Relaxed structures from a DFT study of an O vacancy near the interface of Si4O5N2 on Si(001)

They can include metastable forms and reference structures, such as a clean host or a free molecule. Learned potentials proposed many of the starting structures, and made any amorphous part.

A periodic cell (H6N22O53Si154), relaxed in HSE06:
235
Lattice="11.5491 0 0 0 11.5491 0 -0.5436 -0.5228 28.8671" pbc="T T T"
O 10.915 7.28 0.169
O 3.292 11.316 0.324
O 0.384 11.353 0.297
Si 10.291 11.429 0.477
Si 9.296 3.828 0.574
O 5.136 6.02 0.607
Si 4.933 11.238 0.614
Si 2.182 3.555 0.653
Si 4.567 7.532 0.663
Si 5.178 3.276 0.836
Si 9.469 7.449 0.997
Si 2.268 7.578 1.035
Si 1.834 11.347 1.115
Si 9.56 1.782 1.82
O 5.556 8.072 1.837
Si 9.548 9.585 1.95
Si 5.458 5.231 2.046
Si 1.787 5.515 2.035
Si 5.474 1.443 2.134
Si 1.83 1.821 2.231
Si 9.368 5.515 2.223
Si 5.525 9.66 2.285
Si 1.807 9.423 2.381
Si 7.576 1.713 3.262
Si 11.35 1.853 3.417
Si 7.383 5.598 3.421
Si 11.392 5.555 3.43
Si 7.612 9.652 3.385
Si 3.64 5.554 3.516
Si 11.327 9.457 3.513
Si 3.689 1.716 3.632
Si 3.681 9.564 3.738
Si 7.491 3.642 4.736
Si 7.493 7.608 4.703
Si 7.579 -0.07 4.819
Si 11.347 7.498 4.81
Si 11.358 11.445 4.787
Si 3.695 3.678 4.92
Si 11.372 3.7 4.862
Si 3.691 7.512 4.876
Si 3.636 11.443 5.056
Si 9.401 7.531 6.137
Si 9.473 -0.108 6.196
Si 1.741 3.68 6.239
Si 5.641 3.668 6.22
Si 9.409 3.696 6.166
Si 1.728 7.534 6.186
Si 5.636 7.556 6.184
Si 5.655 11.425 6.223
Si 1.662 11.433 6.257
Si 9.416 5.628 7.541
Si 1.705 9.473 7.537
Si 9.442 9.477 7.512
Si 1.721 1.779 7.617
Si 5.625 1.764 7.599
Si 9.452 1.791 7.576
Si 1.741 5.628 7.578
Si 5.646 5.627 7.552
Si 5.616 9.482 7.553
Si 3.677 1.753 8.926
Si 7.537 1.759 8.95
Si 3.696 5.636 8.915
Si 11.352 5.632 8.927
Si 3.647 9.498 8.87
Si 7.537 9.491 8.912
Si 11.356 9.486 8.906
Si 11.363 1.78 8.965
Si 7.532 5.632 8.95
Si -0.173 -0.162 10.318
Si 3.661 -0.168 10.289
Si 7.527 -0.16 10.325
Si -0.173 3.699 10.299
Si 3.685 3.682 10.262
Si 7.525 3.686 10.279
Si -0.173 7.588 10.273
Si 3.659 7.601 10.253
Si 7.533 7.585 10.282
Si 1.774 3.667 11.641
Si 5.6 3.689 11.629
Si 9.44 3.652 11.623
Si 9.466 7.614 11.63
Si 5.582 7.667 11.606
Si 1.766 -0.17 11.695
Si 5.568 -0.16 11.667
Si 9.459 -0.153 11.69
Si 1.749 7.564 11.656
Si 9.489 5.625 12.846
Si 5.539 5.702 12.841
Si 5.569 1.763 13.018
Si 1.764 5.598 12.97
Si 1.754 1.762 13.061
Si 9.447 1.767 13.058
Si 1.803 9.461 13.089
Si 5.62 9.523 13.116
Si 9.453 9.497 13.084
Si 7.516 5.79 14.033
Si -0.205 5.46 14.257
Si 3.708 5.677 14.314
Si -0.177 1.722 14.44
Si 7.484 1.729 14.385
Si 3.682 1.816 14.44
Si -0.151 9.426 14.416
Si 3.717 9.452 14.53
Si 7.56 9.623 14.524
Si 7.338 3.875 15.273
Si -0.119 7.374 15.56
Si 7.542 7.542 15.6
Si -0.18 -0.217 15.815
Si 3.731 -0.104 15.812
Si -0.249 3.631 15.827
Si 3.628 3.814 15.751
Si 3.759 7.469 15.883
Si 7.619 -0.014 16.062
Si 9.081 3.868 16.729
Si 5.644 4.447 16.803
Si 9.488 7.066 16.805
Si 1.709 6.888 16.94
Si 1.753 0.206 17.026
H 1.743 1.706 17.005
Si 5.808 6.796 16.979
Si 1.717 4.385 17.063
Si 5.564 -0.052 17.312
N 9.295 5.415 17.444
Si 9.685 -0.026 17.485
O 8.304 2.728 17.703
O 5.351 10.117 18.232
O 6.073 3.929 18.338
O 1.431 7.848 18.252
N 5.629 1.348 18.4
N 9.734 7.618 18.449
O 10.24 1.124 18.547
O 6.33 6.964 18.533
O 9.479 10.233 18.45
Si 6.918 2.558 18.552
O 1.986 3.729 18.55
Si 9.691 5.991 18.988
Si 1.851 -0.022 19.364
Si 9.388 8.951 19.431
O 11.136 5.458 19.486
N 3.566 -0.076 19.63
O 3.432 8.696 19.645
Si 4.44 9.971 19.594
Si 1.822 8.395 19.715
Si 4.547 1.351 19.784
Si 7.175 7.067 19.921
Si 10.865 1.366 20.047
N 1.045 1.517 19.95
O 7.481 2.207 20.012
Si 1.927 3.062 20.03
N 7.81 8.694 20.04
N 1.188 10.019 20.045
N 8.488 5.875 20.182
N 3.483 2.542 20.57
O 1.343 7.129 20.704
Si 0.449 5.717 20.84
O 10.38 9.065 20.755
O 5.449 9.778 20.842
O 10.618 0.04 20.928
O 10.153 2.577 20.875
O 1.344 4.319 20.975
H 6.165 6.874 20.965
O 7.611 -0.282 21.116
Si 7.044 9.742 21.153
Si -0.098 10.231 21.171
N 5.394 1.232 21.321
Si 7.078 1.256 21.277
Si 9.023 5.414 21.778
H 2.953 0.513 22.085
Si 3.898 1.633 22.067
N 10.753 5.838 22.059
Si 9.254 2.982 22.208
O 7.912 2.042 22.425
O 7.998 6.39 22.63
O 7.324 9.086 22.615
O 0.545 10.369 22.659
Si 7.192 7.63 23.309
O 5.591 7.323 23.37
O 10.105 2.588 23.547
O 3.955 2.055 23.643
Si 10.953 6.125 23.744
H 1.263 4.713 23.75
O 10.779 7.698 24.128
Si 0.971 10.918 24.147
N 0.858 5.437 24.327
O 3.211 8.059 24.341
O 2.47 -0.024 24.369
O -0.006 0.599 24.525
H 7.077 4.229 24.461
O 9.632 5.46 24.451
Si 4.685 7.471 24.701
Si 3.567 1.053 24.909
Si 10.43 1.717 24.876
N 7.799 7.664 24.91
N 0.858 9.501 25.115
N 7.106 4.891 25.22
Si 8.381 6.029 25.327
O 4.885 0.258 25.415
O 4.598 6.005 25.418
Si 10.896 8.749 25.363
O 9.766 9.897 25.436
O 9.173 0.914 25.524
Si 2.177 8.504 25.532
N 5.367 8.598 25.81
O 10.958 2.768 25.98
Si 1.345 5.546 25.977
Si 7.052 8.804 26.001
N 7.255 10.535 26.003
O 3.029 1.97 26.127
Si 5.732 5.126 26.207
O 1.778 7.084 26.211
Si 8.881 11.024 26.215
O 2.478 4.482 26.42
Si 5.909 -0.102 26.639
O 2.953 9.37 26.638
N 5.09 3.66 26.823
O 10.881 7.93 26.753
N 8.883 6.145 26.942
Si 3.395 3.289 27.028
N -0.006 5.248 27.007
Si 4.443 9.082 27.164
O 6.458 1.275 27.294
Si -0.415 3.607 27.342
O 6.305 6.023 27.443
Si 10.464 6.512 27.433
O 7.462 8.372 27.519
O 9.222 -0.494 27.809
Si 6.065 2.723 27.942
Si 7.64 6.798 27.937
N 5.086 10.519 27.873
O 0.712 2.839 28.196
O 4.351 7.881 28.223
O 9.88 3.587 28.327
O 7.423 3.396 28.494
H 1.212 7.283 28.542
N 3.178 2.979 28.738

A periodic cell (H12N44O107Si308, charge +2), relaxed in HSE06:
471
Lattice="11.5491 11.5491 0 -11.5491 11.5491 0 -0.5436 -0.5228 28.8671" pbc="T T T"
O -0.635 7.264 0.157
O -0.628 18.794 0.183
O -11.157 11.342 0.332
O -8.249 11.303 0.343
O 0.391 11.333 0.325
O 3.3 11.301 0.343
Si -1.248 11.397 0.532
Si 10.302 11.406 0.536
Si -2.248 3.813 0.583
O 5.16 6.017 0.614
Si -6.61 11.233 0.639
Si 4.939 11.235 0.645
Si 2.175 15.089 0.638
Si -2.25 15.362 0.585
O 5.147 17.563 0.61
Si 2.199 3.547 0.678
Si -6.979 7.522 0.68
Si 4.576 7.522 0.685
Si -6.364 14.824 0.844
Si 5.173 14.825 0.839
Si -2.072 7.427 1.005
Si 2.276 7.569 1.046
Si -2.072 18.969 1.019
Si 2.273 19.118 1.047
Si -9.703 11.338 1.143
Si 1.844 11.332 1.14
Si -1.985 13.319 1.834
Si 9.564 13.324 1.84
O -5.987 8.062 1.851
O 5.557 8.062 1.865
Si 1.798 5.51 2.049
Si -1.993 9.556 1.978
Si 9.554 9.559 1.977
Si 1.785 17.051 2.031
Si -6.067 12.992 2.145
Si 5.482 12.997 2.144
Si -6.08 16.775 2.057
Si 5.463 16.774 2.053
Si -2.164 5.499 2.233
Si 1.833 13.366 2.232
Si -2.176 17.04 2.243
Si -6.014 9.65 2.302
Si 5.534 9.651 2.308
Si -9.704 13.363 2.252
Si 1.817 9.408 2.4
Si 1.815 20.959 2.399
Si -3.969 13.259 3.273
Si 7.58 13.261 3.275
Si -0.189 1.851 3.429
Si -0.146 5.548 3.442
Si -4.156 5.59 3.422
Si -3.932 9.639 3.401
Si 7.618 9.641 3.403
Si -0.192 13.399 3.424
Si -4.161 17.14 3.435
Si -0.149 17.094 3.438
Si 3.65 5.552 3.524
Si -0.21 9.443 3.531
Si 3.64 17.096 3.513
Si -0.211 20.992 3.531
Si -7.847 13.263 3.647
Si 3.692 13.269 3.634
Si -7.86 9.556 3.752
Si 3.688 9.558 3.756
Si -4.05 7.597 4.71
Si 7.499 7.601 4.716
Si -4.053 15.186 4.747
Si 7.497 15.19 4.743
Si -0.194 7.487 4.825
Si -0.185 11.44 4.792
Si 11.363 11.44 4.794
Si -3.966 11.474 4.826
Si 7.583 11.476 4.827
Si -0.194 19.035 4.822
Si -0.17 3.695 4.873
Si 3.699 7.506 4.887
Si -7.847 15.226 4.928
Si -0.171 15.243 4.871
Si 3.698 15.227 4.923
Si 3.695 19.051 4.88
Si -7.906 11.438 5.064
Si 3.639 11.446 5.058
Si -2.144 7.525 6.142
Si -2.142 19.076 6.144
Si -2.135 3.695 6.17
Si 1.748 3.679 6.245
Si -5.91 7.549 6.186
Si 1.736 7.529 6.194
Si 5.641 7.552 6.193
Si -5.89 11.421 6.228
Si -2.072 11.439 6.197
Si 5.657 11.425 6.225
Si 9.477 11.441 6.199
Si -5.904 15.216 6.225
Si -2.135 15.244 6.17
Si 1.747 15.228 6.242
Si 5.644 15.218 6.22
Si 1.735 19.078 6.192
Si -9.882 11.431 6.26
Si 1.668 11.432 6.26
Si -2.129 5.625 7.545
Si -2.104 9.475 7.511
Si 1.711 9.473 7.537
Si 9.446 9.477 7.513
Si -2.129 17.175 7.544
Si 1.71 21.021 7.538
Si 1.723 1.778 7.617
Si -5.9 5.623 7.555
Si 1.746 5.626 7.583
Si -5.931 9.477 7.553
Si 5.619 9.482 7.554
Si -5.924 13.312 7.599
Si -2.096 13.338 7.575
Si 1.725 13.328 7.616
Si 5.628 13.315 7.596
Si 9.454 13.34 7.576
Si -5.899 17.173 7.557
Si 1.747 17.175 7.581
Si -4.015 5.631 8.949
Si -0.194 5.633 8.927
Si 3.7 5.635 8.915
Si -7.899 9.499 8.869
Si -4.009 9.49 8.908
Si -0.19 9.486 8.9
Si 3.651 9.499 8.869
Si 7.54 9.494 8.91
Si -7.871 13.305 8.922
Si -4.014 13.31 8.944
Si 3.682 13.307 8.92
Si 7.537 13.313 8.946
Si -4.014 17.182 8.949
Si -0.193 17.185 8.924
Si 3.7 17.184 8.915
Si -0.19 21.04 8.903
Si -0.185 1.784 8.961
Si -0.185 13.33 8.956
Si -7.887 7.601 10.25
Si 3.663 7.6 10.249
Si -0.172 -0.155 10.311
Si -4.023 3.687 10.277
Si -0.174 3.702 10.296
Si -4.015 7.585 10.277
Si -0.171 7.591 10.269
Si 7.533 7.587 10.277
Si -7.891 11.386 10.282
Si -4.026 11.392 10.317
Si -0.173 11.39 10.305
Si 3.664 11.387 10.279
Si 7.528 11.396 10.319
Si -7.868 15.232 10.258
Si -4.028 15.235 10.273
Si -0.17 15.25 10.286
Si 3.691 15.232 10.259
Si -0.171 19.143 10.268
Si -2.109 3.657 11.62
Si 1.771 3.67 11.636
Si -2.084 7.612 11.622
Si 1.751 7.564 11.646
Si -5.964 7.67 11.601
Si 5.584 7.671 11.603
Si -5.955 15.245 11.62
Si -2.107 15.201 11.603
Si 1.775 15.217 11.626
Si 5.604 15.246 11.627
Si 1.75 19.122 11.647
Si -2.084 19.169 11.62
Si -9.785 11.393 11.685
Si -5.985 11.399 11.656
Si -2.091 11.399 11.673
Si 1.765 11.385 11.674
Si 5.569 11.401 11.657
Si 9.46 11.409 11.679
Si -2.06 5.627 12.844
Si -5.998 5.71 12.842
Si 5.532 5.706 12.838
Si -2.061 17.172 12.822
Si 1.765 17.148 12.947
Si 1.755 5.6 12.963
Si -5.994 13.323 13.005
Si -2.101 13.32 13.038
Si 1.752 13.312 13.043
Si 5.571 13.321 13.011
Si -2.1 1.775 13.056
Si 1.746 1.771 13.059
Si -9.742 9.477 13.072
Si -5.936 9.534 13.099
Si -2.101 9.501 13.063
Si 1.81 9.469 13.062
Si 5.619 9.537 13.101
Si 9.452 9.509 13.065
Si -4.023 5.797 14.041
Si -4.03 17.33 14.01
Si -0.206 17.003 14.227
Si -0.208 5.459 14.258
Si 3.693 5.689 14.307
Si 3.702 17.239 14.29
Si -0.181 1.736 14.444
Si -0.145 9.418 14.372
Si -4.068 13.297 14.35
Si -0.179 13.268 14.42
Si 7.485 13.295 14.378
Si -7.876 13.385 14.435
Si 3.675 13.375 14.42
Si -0.149 20.993 14.385
Si -7.833 9.479 14.519
Si 3.715 9.473 14.513
Si -3.997 9.631 14.496
Si 7.559 9.648 14.5
Si -4.208 3.881 15.283
Si -4.22 15.424 15.267
Si -0.12 7.386 15.537
Si 7.519 7.558 15.545
Si -0.121 18.931 15.502
Si -4.012 7.567 15.595
Si 3.618 15.372 15.721
Si -0.261 3.643 15.845
Si 3.604 3.832 15.752
Si -11.729 11.335 15.803
Si -0.176 11.309 15.773
Si -7.812 11.472 15.812
Si 3.742 11.464 15.801
Si -0.252 15.176 15.808
Si -7.804 7.488 15.853
Si 3.721 7.494 15.864
Si -3.952 11.558 16.012
Si 7.617 11.554 16.053
Si -2.471 15.414 16.712
Si -2.075 18.649 16.718
Si -2.478 3.901 16.756
Si -2.053 7.126 16.793
Si -5.922 16.007 16.783
Si 5.622 16.005 16.779
Si -5.767 6.803 16.936
Si 5.771 6.81 16.897
Si 1.695 18.446 16.891
Si 1.681 6.927 16.953
Si 1.748 11.738 16.995
Si -9.799 11.768 17.014
H 1.717 13.239 17.027
H -9.821 13.268 17.012
Si 1.716 15.951 17.024
Si 1.704 4.404 17.083
Si -5.968 11.546 17.307
Si 5.572 11.524 17.312
N -2.255 5.474 17.423
Si -1.902 11.483 17.384
N -2.248 16.987 17.388
Si 9.68 11.545 17.459
O -3.243 2.796 17.786
O -3.217 14.32 17.771
O 1.357 7.932 18.239
O 5.323 10.135 18.224
O -6.16 10.159 18.221
O 1.377 19.377 18.222
O -5.47 15.535 18.335
O 6.024 15.51 18.331
O -2.151 10.267 18.43
O 9.455 10.265 18.445
N -5.885 12.93 18.434
N 5.651 12.908 18.431
N -1.804 19.21 18.372
O -1.299 1.131 18.533
O -5.273 6.966 18.499
O 6.292 7.007 18.462
N -1.764 7.677 18.453
O -1.284 12.62 18.486
O 1.993 15.327 18.541
O 1.999 3.729 18.563
Si -4.628 14.173 18.589
Si 6.901 14.173 18.599
Si -1.811 17.588 18.881
Si -1.85 6.038 18.961
Si -9.694 11.536 19.347
Si 1.853 11.536 19.33
Si -2.222 8.99 19.415
Si -2.166 20.518 19.382
O -0.42 5.468 19.465
O -8.12 8.705 19.514
Si -7.114 9.98 19.541
O -0.404 17.053 19.476
O 3.33 8.764 19.641
Si 4.401 9.983 19.571
N -7.976 11.486 19.612
N 3.549 11.492 19.632
Si 1.832 19.96 19.646
Si 1.73 8.445 19.715
Si 7.105 7.117 19.835
Si -6.997 12.909 19.796
Si 4.553 12.901 19.792
Si -4.43 7.041 19.88
Si -0.606 13.022 19.866
N 1.082 13.098 19.897
Si -0.675 1.327 20.036
N 1.051 1.511 19.961
Si 1.931 3.066 20.043
N -3.783 8.651 20.015
N 7.809 8.684 20.033
N -10.351 10.01 20.023
Si 1.982 14.657 20.007
N -3.07 5.926 20.127
N 1.093 10.113 20.108
O -4.104 13.884 20.095
O 7.389 13.888 20.108
N -3.02 17.538 20.112
N -8.057 14.089 20.596
N 3.508 14.117 20.574
O 1.281 7.177 20.696
O -4.008 11.217 20.749
O 1.394 18.693 20.672
O -1.165 20.554 20.727
Si 0.427 5.728 20.825
O -1.304 9.298 20.799
O -6.167 9.722 20.824
O 5.405 9.707 20.808
O 7.547 11.266 20.811
O -1.337 14.152 20.814
Si 0.518 17.301 20.785
O -1.402 2.479 20.918
H -5.425 6.812 20.93
H 6.154 6.818 20.906
O 10.616 11.525 20.883
O 1.338 4.341 20.973
O 1.353 15.891 20.972
Si -4.567 9.723 21.07
Si 7.002 9.774 21.076
O -1.007 11.872 21.143
Si -4.474 12.717 21.169
Si 7.042 12.759 21.234
Si -0.083 21.739 21.155
Si -0.154 10.335 21.274
N 5.361 12.717 21.344
N -6.139 12.759 21.348
Si -2.346 17.766 21.601
Si -2.547 5.646 21.736
N -0.814 5.882 22.032
N -0.751 17.498 22.04
H -8.582 12.038 22.084
H 2.863 12.134 22.074
Si -7.646 13.162 22.087
Si -1.783 13.207 22.078
Si 3.885 13.185 22.078
O -2.917 4.153 22.223
Si -2.297 2.669 22.28
O -3.353 13.05 22.335
O 7.984 13.212 22.459
O -3.466 6.697 22.553
O -4.247 9.268 22.601
O 7.293 9.302 22.615
O -11.001 10.337 22.647
O -3.443 18.334 22.557
O 0.425 10.55 22.767
Si -4.332 7.812 23.325
O -5.916 7.427 23.368
O 5.63 7.426 23.374
Si 7.184 7.88 23.367
O -1.105 13.555 23.463
O -1.394 2.433 23.586
H 1.288 4.782 23.706
Si -0.606 6.153 23.726
O -7.583 13.576 23.659
O 3.971 13.59 23.651
H 1.309 16.297 23.709
Si -0.603 17.662 23.794
O -0.777 7.74 24.059
Si -10.544 10.867 24.143
O -0.791 19.222 24.182
H -4.473 4.355 24.349
N 0.838 5.449 24.316
O -8.319 8.066 24.33
Si 1.059 10.87 24.283
N 0.831 16.936 24.327
O 3.236 8.037 24.353
O -9.046 11.478 24.353
O 2.566 11.461 24.351
O -1.986 17.008 24.358
O -1.921 5.53 24.453
H -4.4 15.751 24.485
O 0.03 0.514 24.591
Si -6.839 7.493 24.696
Si 4.714 7.483 24.719
Si -1.065 1.637 24.95
N -3.729 7.739 24.924
Si -7.963 12.561 24.921
Si 3.618 12.582 24.922
N -3.736 19.282 24.937
O 0.188 12.015 25.004
Si -0.983 13.1 25.047
N 0.907 9.4 25.103
N 0.88 21.003 25.099
N -4.445 4.939 25.171
N -4.446 16.48 25.177
Si -3.178 6.076 25.322
Si -0.638 8.715 25.35
Si -3.178 17.611 25.317
O -6.942 6.008 25.371
O 4.623 6 25.388
O -6.636 11.777 25.415
O 4.94 11.807 25.428
Si -0.631 20.294 25.41
Si -9.347 8.479 25.532
O -1.742 9.885 25.465
O 9.783 9.88 25.483
Si 2.212 8.427 25.567
O -2.33 12.416 25.598
O 9.212 12.437 25.613
N -6.184 8.598 25.837
N 5.377 8.598 25.846
O -0.636 14.384 25.932
O -0.523 2.727 25.995
Si 1.337 5.499 25.971
N -4.28 10.528 26.04
Si 1.358 17.067 25.977
Si -4.506 8.807 26.052
Si 7.052 8.819 26.078
N 7.273 10.534 26.058
O -8.497 13.466 26.146
O 3.047 13.488 26.127
Si -5.813 5.128 26.176
O 1.834 7.012 26.244
Si -5.812 16.663 26.194
O 1.808 18.597 26.186
Si -2.652 10.969 26.279
Si 8.901 10.999 26.284
O 2.469 4.418 26.375
O 2.483 15.994 26.387
O -0.639 7.861 26.709
O 2.955 9.334 26.663
O -8.601 9.351 26.651
Si -5.632 11.439 26.665
Si 5.93 11.454 26.683
N -6.45 15.199 26.811
N 5.101 15.207 26.805
O -0.617 19.481 26.798
N -2.681 6.147 26.94
N -2.644 17.718 26.917
N -0.008 5.209 27.006
Si -8.147 14.808 27.026
Si 3.411 14.818 27.022
N -0.001 16.796 26.995
Si -7.112 9.079 27.19
Si 4.447 9.081 27.201
O -5.085 12.824 27.302
O 6.476 12.832 27.329
Si -0.419 15.163 27.345
Si -0.402 3.571 27.362
O -5.251 6.018 27.42
Si -1.09 6.472 27.427
O -5.224 17.56 27.421
Si -1.066 18.062 27.451
O -4.1 8.36 27.561
O 7.466 8.356 27.576
N -6.465 10.517 27.889
N 5.086 10.523 27.895
O -2.325 10.996 27.862
O 9.224 11.005 27.869
Si -3.919 6.776 27.955
Si -5.478 14.272 27.951
Si 6.069 14.289 27.955
Si -3.894 18.32 27.953
O 0.711 2.816 28.238
O -7.199 7.875 28.241
O 4.379 7.875 28.25
O 0.713 14.37 28.162
O -1.686 3.548 28.303
O -1.667 15.139 28.329
O -4.134 3.42 28.523
O -4.114 14.946 28.489
H 1.215 7.276 28.554
H 1.222 18.83 28.551
N -8.363 14.528 28.739
N 3.176 14.522 28.728
